Relaxed structures: Cmcm YGe(001) on Pm-3m ScPd3(110)

4 cells of YGe(001) on 4 of ScPd3(110), with [1-10] along [1-10]; the film is strained by +0.9% and −3.5% in the plane and +1.2% along its normal. The learned potential PET-MAD placed the film on the substrate, for up to three pairs of terminations. DFT then relaxed up to 6 Å on each side of the interface, with the rest of the substrate held and the rest of the film rigid, and the same atoms of each slab alone.

The interface (24 Ge, 60 Pd, 20 Sc and 24 Y atoms), relaxed in r2SCAN+rVV10:
128
Lattice="0 5.6084 0 -15.8629 0 0 0 0 38.4" pbc="T T F"
Pd -11.896 0.001 7.104
Pd -7.93 0.001 7.104
Pd -3.965 0.001 7.104
Pd 0.001 0.001 7.104
Sc -15.859 2.81 7.185
Sc -11.894 2.81 7.185
Sc -7.928 2.81 7.185
Sc -3.962 2.81 7.185
Pd -13.879 1.414 8.339
Pd -9.913 1.414 8.339
Pd -5.947 1.414 8.339
Pd -1.981 1.414 8.339
Pd -13.88 4.198 8.34
Pd -9.914 4.198 8.34
Pd -5.948 4.198 8.34
Pd -1.983 4.198 8.34
Sc -11.898 0.002 9.813
Sc -7.932 0.002 9.813
Sc -3.966 0.002 9.813
Sc 0 0.002 9.813
Pd -11.897 2.808 9.799
Pd -7.931 2.808 9.799
Pd -3.966 2.808 9.799
Pd 0 2.808 9.799
Pd -13.881 1.4 11.196
Pd -9.915 1.4 11.196
Pd -5.949 1.4 11.196
Pd -1.983 1.4 11.196
Pd -13.88 4.21 11.197
Pd -9.915 4.21 11.197
Pd -5.949 4.21 11.197
Pd -1.983 4.21 11.197
Pd -11.897 0 12.589
Pd -7.931 0 12.589
Pd -3.966 0 12.589
Pd 0 0 12.589
Sc -11.897 2.804 12.589
Sc -7.931 2.804 12.589
Sc -3.966 2.804 12.589
Sc 0 2.804 12.589
Pd -13.88 1.402 13.991
Pd -9.914 1.402 13.991
Pd -5.949 1.402 13.991
Pd -1.983 1.402 13.991
Pd -13.88 4.206 13.991
Pd -9.914 4.206 13.991
Pd -5.949 4.206 13.991
Pd -1.983 4.206 13.991
Sc -11.898 5.601 15.349
Sc -0.002 5.584 15.34
Sc -7.93 0.015 15.377
Sc -3.958 0.014 15.356
Pd -15.848 2.792 15.391
Pd -11.89 2.82 15.403
Pd -7.944 2.809 15.356
Pd -3.959 2.796 15.37
Pd -5.955 4.235 16.73
Pd -13.856 1.369 16.762
Pd -9.946 1.381 16.771
Pd -5.949 1.428 16.831
Pd -1.937 1.373 16.837
Pd -1.995 4.183 16.779
Pd -13.854 4.212 16.852
Pd -9.898 4.237 16.863
Sc -3.925 2.694 18.028
Sc -7.973 2.844 17.98
Sc -15.836 2.838 18.083
Sc -11.926 2.804 18.117
Pd -4.019 5.597 18.135
Pd -0.042 5.508 18.198
Pd -7.893 0.157 18.267
Pd -11.855 5.529 18.297
Pd -6.089 3.892 19.396
Pd -13.99 1.174 19.452
Pd -10.028 1.619 19.48
Pd -2.246 4.342 19.555
Pd -1.719 1.631 19.772
Pd -13.758 3.966 19.828
Pd -5.728 1.05 19.987
Pd -9.525 4.517 19.974
Ge -15.338 2.315 21.113
Y -0.224 5.075 21.141
Y -12.086 0.441 21.181
Ge -3.391 0.508 21.16
Ge -11.183 3.229 21.184
Y -8.108 2.082 21.296
Y -4.284 3.302 21.348
Ge -7.268 4.955 21.259
Y -1.478 2.012 23.187
Y -13.358 3.378 23.168
Ge -14.422 0.585 23.263
Y -5.429 0.593 23.295
Ge -10.466 1.907 23.299
Ge -6.541 3.404 23.339
Y -9.396 4.77 23.266
Ge -2.57 4.779 23.272
Ge -15.127 2.178 25.247
Y -12.264 0.649 25.277
Ge -3.22 0.766 25.267
Y -8.299 2.058 25.307
Y -4.313 3.465 25.294
Ge -11.174 3.556 25.257
Y -0.351 4.884 25.252
Ge -7.198 4.975 25.297
Ge -14.441 0.474 27.265
Y -5.4 0.559 27.282
Ge -10.475 1.876 27.265
Y -1.434 1.961 27.282
Ge -6.51 3.278 27.265
Y -13.331 3.363 27.282
Ge -2.544 4.68 27.265
Y -9.365 4.765 27.282
Y -12.266 0.659 29.312
Ge -3.22 0.752 29.321
Y -8.3 2.062 29.312
Ge -15.118 2.154 29.321
Y -4.335 3.464 29.312
Ge -11.152 3.556 29.321
Y -0.369 4.866 29.312
Ge -7.186 4.958 29.321
Y -5.386 0.55 31.298
Ge -14.545 0.678 31.335
Y -1.421 1.952 31.298
Ge -10.579 2.08 31.335
Y -13.318 3.354 31.298
Ge -6.613 3.482 31.335
Y -9.352 4.756 31.298
Ge -2.648 4.884 31.335

The strained slab of Cmcm YGe(001) alone (24 Ge and 24 Y atoms), relaxed in r2SCAN+rVV10:
48
Lattice="0 5.6084 0 -15.8629 0 0 0 0 24" pbc="T T F"
Ge -3.089 0.54 6.931
Ge -14.987 1.942 6.931
Ge -11.021 3.344 6.931
Ge -7.055 4.746 6.931
Y -12.259 0.655 6.997
Y -8.293 2.057 6.997
Y -4.328 3.459 6.997
Y -0.362 4.861 6.997
Ge -14.45 0.512 8.961
Y -5.376 0.577 8.967
Ge -10.484 1.914 8.961
Y -1.411 1.979 8.967
Ge -6.518 3.316 8.961
Y -13.308 3.381 8.967
Ge -2.552 4.718 8.961
Y -9.342 4.783 8.967
Y -12.251 0.667 10.996
Ge -3.212 0.792 11.006
Y -8.286 2.07 10.996
Ge -15.109 2.194 11.006
Y -4.32 3.472 10.996
Ge -11.143 3.596 11.006
Y -0.354 4.874 10.996
Ge -7.178 4.998 11.006
Ge -14.438 0.509 12.979
Y -5.397 0.594 12.996
Ge -10.473 1.911 12.979
Y -1.431 1.996 12.996
Ge -6.507 3.313 12.979
Y -13.328 3.398 12.996
Ge -2.541 4.715 12.979
Y -9.362 4.8 12.996
Y -12.263 0.695 15.026
Ge -3.218 0.787 15.035
Y -8.298 2.097 15.026
Ge -15.115 2.189 15.035
Y -4.332 3.499 15.026
Ge -11.149 3.591 15.035
Y -0.366 4.901 15.026
Ge -7.183 4.993 15.035
Y -5.383 0.585 17.013
Ge -14.542 0.713 17.049
Y -1.418 1.987 17.013
Ge -10.576 2.115 17.049
Y -13.315 3.389 17.013
Ge -6.611 3.517 17.049
Y -9.349 4.791 17.013
Ge -2.645 4.919 17.049

The interface (24 Ge, 60 Pd, 20 Sc and 24 Y atoms), relaxed in r2SCAN+rVV10:
128
Lattice="0 5.6084 0 -15.8629 0 0 0 0 38.4" pbc="T T F"
Pd -13.879 4.182 6.714
Pd -9.913 4.182 6.714
Pd -5.947 4.182 6.714
Pd -1.981 4.182 6.714
Pd -15.861 2.769 8.017
Pd -11.895 2.769 8.017
Pd -7.929 2.769 8.017
Pd -3.964 2.769 8.017
Sc -15.858 5.601 7.956
Sc -11.893 5.601 7.956
Sc -7.927 5.601 7.956
Sc -3.961 5.601 7.956
Pd -13.879 1.384 9.285
Pd -9.914 1.384 9.285
Pd -5.948 1.384 9.285
Pd -1.982 1.384 9.285
Pd -13.878 4.202 9.368
Pd -9.912 4.202 9.368
Pd -5.946 4.202 9.368
Pd -1.981 4.202 9.368
Pd -11.897 0.025 10.724
Pd -7.931 0.025 10.724
Pd -3.965 0.025 10.724
Pd 0.001 0.025 10.724
Sc -15.861 2.805 10.731
Sc -11.895 2.805 10.731
Sc -7.929 2.805 10.731
Sc -3.963 2.805 10.731
Pd -13.88 1.402 12.119
Pd -9.914 1.402 12.119
Pd -5.949 1.402 12.119
Pd -1.983 1.402 12.119
Pd -13.88 4.206 12.119
Pd -9.914 4.206 12.119
Pd -5.949 4.206 12.119
Pd -1.983 4.206 12.119
Sc -11.897 0 13.521
Sc -7.931 0 13.521
Sc -3.966 0 13.521
Sc 0 0 13.521
Pd -11.897 2.804 13.521
Pd -7.931 2.804 13.521
Pd -3.966 2.804 13.521
Pd 0 2.804 13.521
Pd -13.878 1.408 14.914
Pd -9.914 1.4 14.933
Pd -5.951 1.401 14.941
Pd -1.989 1.418 14.929
Pd -13.879 4.221 14.939
Pd -9.915 4.199 14.945
Pd -5.948 4.194 14.922
Pd -1.988 4.217 14.916
Sc -0.004 2.83 16.231
Pd -11.892 0.01 16.326
Pd -0.014 0.035 16.306
Sc -11.907 2.817 16.256
Sc -7.918 2.772 16.287
Sc -3.972 2.774 16.294
Pd -7.921 5.58 16.293
Pd -3.973 5.591 16.274
Pd -13.896 1.444 17.706
Pd -5.946 4.092 17.73
Pd -1.972 4.213 17.724
Pd -5.936 1.343 17.839
Pd -9.861 1.4 17.773
Pd -2.019 1.425 17.772
Pd -9.935 4.145 17.78
Pd -13.906 4.276 17.793
Sc -7.945 5.415 18.844
Sc -11.793 0.172 18.943
Sc -3.98 5.531 18.856
Sc 0 0.023 18.965
Pd -0.047 2.848 19.05
Pd -12.04 2.891 19.08
Pd -3.851 2.824 19.332
Pd -7.886 2.543 19.377
Pd -14.003 1.631 20.509
Pd -6.051 4.522 20.488
Pd -2.22 0.81 20.619
Pd -10.156 3.764 20.634
Y -5.382 1.826 21.39
Y -1.274 3.384 21.422
Y -13.208 4.537 21.526
Y -9.218 0.71 21.601
Ge -11.85 1.918 21.633
Ge -7.984 3.566 21.735
Ge -3.937 4.812 21.687
Ge -15.861 0.579 21.756
Ge -3.443 3.221 23.614
Ge -15.333 4.587 23.639
Ge -11.391 0.438 23.673
Y -2.272 0.519 23.689
Y -14.155 1.87 23.69
Ge -7.407 1.879 23.675
Y -10.244 3.344 23.7
Y -6.22 4.74 23.686
Y -9.155 0.585 25.676
Ge -0.105 0.691 25.702
Y -5.187 1.987 25.665
Ge -12.003 2.073 25.687
Y -1.229 3.379 25.671
Ge -8.033 3.504 25.682
Y -13.131 4.768 25.681
Ge -4.062 4.894 25.68
Ge -11.324 0.39 27.662
Y -2.283 0.475 27.679
Ge -7.359 1.792 27.662
Y -14.18 1.877 27.679
Ge -3.393 3.195 27.662
Y -10.214 3.28 27.679
Ge -15.29 4.597 27.662
Y -6.249 4.682 27.679
Y -9.15 0.576 29.709
Ge -0.104 0.668 29.718
Y -5.184 1.978 29.709
Ge -12.001 2.07 29.718
Y -1.218 3.38 29.709
Ge -8.035 3.472 29.718
Y -13.115 4.782 29.709
Ge -4.07 4.874 29.718
Y -2.27 0.466 31.696
Ge -11.428 0.594 31.732
Y -14.167 1.868 31.696
Ge -7.463 1.996 31.732
Y -10.201 3.271 31.696
Ge -3.497 3.398 31.732
Y -6.236 4.673 31.696
Ge -15.394 4.8 31.732

The interface (24 Ge, 60 Pd, 20 Sc and 24 Y atoms), relaxed in r2SCAN+rVV10:
128
Lattice="0 5.6084 0 -15.8629 0 0 0 0 38.4" pbc="T T F"
Pd -13.879 1.388 6.977
Pd -9.913 1.388 6.977
Pd -5.947 1.388 6.977
Pd -1.982 1.388 6.977
Pd -13.877 4.224 6.976
Pd -9.911 4.224 6.976
Pd -5.945 4.224 6.976
Pd -1.98 4.224 6.976
Sc -15.859 0.005 8.252
Sc -11.893 0.005 8.252
Sc -7.928 0.005 8.252
Sc -3.962 0.005 8.252
Pd -15.859 2.809 8.309
Pd -11.894 2.809 8.309
Pd -7.928 2.809 8.309
Pd -3.962 2.809 8.309
Pd -13.878 1.402 9.698
Pd -9.912 1.402 9.698
Pd -5.947 1.402 9.698
Pd -1.981 1.402 9.698
Pd -13.879 4.211 9.699
Pd -9.913 4.211 9.699
Pd -5.947 4.211 9.699
Pd -1.981 4.211 9.699
Pd -11.896 0.003 11.08
Pd -7.93 0.003 11.08
Pd -3.965 0.003 11.08
Pd 0.001 0.003 11.08
Sc -15.86 2.806 11.052
Sc -11.894 2.806 11.052
Sc -7.928 2.806 11.052
Sc -3.963 2.806 11.052
Pd -13.88 1.402 12.454
Pd -9.914 1.402 12.454
Pd -5.949 1.402 12.454
Pd -1.983 1.402 12.454
Pd -13.88 4.206 12.454
Pd -9.914 4.206 12.454
Pd -5.949 4.206 12.454
Pd -1.983 4.206 12.454
Sc -11.897 0 13.856
Sc -7.931 0 13.856
Sc -3.966 0 13.856
Sc 0 0 13.856
Pd -11.897 2.804 13.856
Pd -7.931 2.804 13.856
Pd -3.966 2.804 13.856
Pd 0 2.804 13.856
Pd -13.896 1.413 15.268
Pd -9.912 1.414 15.251
Pd -5.938 1.391 15.264
Pd -1.979 1.399 15.285
Pd -13.889 4.221 15.274
Pd -9.919 4.214 15.257
Pd -5.938 4.189 15.269
Pd -1.975 4.213 15.268
Pd -11.908 0.053 16.628
Sc -7.915 2.801 16.595
Sc -3.957 2.76 16.609
Sc -0.014 2.791 16.599
Sc -11.9 2.852 16.585
Pd -7.925 5.602 16.602
Pd -15.856 5.605 16.721
Pd -3.975 5.589 16.668
Pd -9.878 1.485 18.028
Pd -2.019 4.14 18.047
Pd -5.988 1.323 18.118
Pd -13.894 1.532 18.102
Pd -13.85 4.245 18.122
Pd -5.969 4.151 18.081
Pd -9.92 4.267 18.071
Pd -1.993 1.304 18.179
Sc -11.926 0.172 19.222
Sc -8.006 5.556 19.16
Sc -3.877 5.365 19.314
Sc -15.621 0.117 19.42
Pd -4.073 2.599 19.514
Pd -11.757 2.922 19.526
Pd -0.181 2.903 19.506
Pd -7.91 2.819 19.647
Ge -9.76 1.652 20.781
Ge -5.867 3.912 20.766
Y -14.02 3.102 21.229
Ge -1.273 4.489 21.342
Y -6.158 1.064 21.407
Y -2.205 1.752 21.373
Y -10.189 4.434 21.537
Ge -13.202 0.275 21.58
Y -3.533 4.452 23.234
Y -11.322 1.666 23.331
Ge -8.413 0.336 23.403
Ge -0.516 3.06 23.425
Y -7.325 3.248 23.387
Y -15.323 0.274 23.454
Ge -4.426 1.643 23.502
Ge -12.45 4.41 23.492
Y -6.257 0.394 25.428
Ge -13.09 0.464 25.445
Y -2.31 1.759 25.438
Ge -9.131 1.899 25.365
Ge -5.168 3.299 25.429
Y -10.2 4.601 25.401
Ge -1.25 4.657 25.403
Y -14.212 3.156 25.467
Ge -8.452 0.186 27.42
Y -15.273 0.271 27.437
Ge -4.486 1.588 27.42
Y -11.307 1.673 27.437
Ge -0.52 2.99 27.42
Y -7.342 3.075 27.437
Ge -12.417 4.393 27.42
Y -3.376 4.477 27.437
Y -6.277 0.371 29.467
Ge -13.094 0.464 29.476
Y -2.311 1.774 29.467
Ge -9.128 1.866 29.476
Y -14.208 3.176 29.467
Ge -5.163 3.268 29.476
Y -10.243 4.578 29.467
Ge -1.197 4.67 29.476
Y -15.26 0.262 31.454
Ge -8.556 0.39 31.49
Y -11.294 1.664 31.454
Ge -4.59 1.792 31.49
Y -7.328 3.066 31.454
Ge -0.624 3.194 31.49
Y -3.363 4.468 31.454
Ge -12.521 4.596 31.49
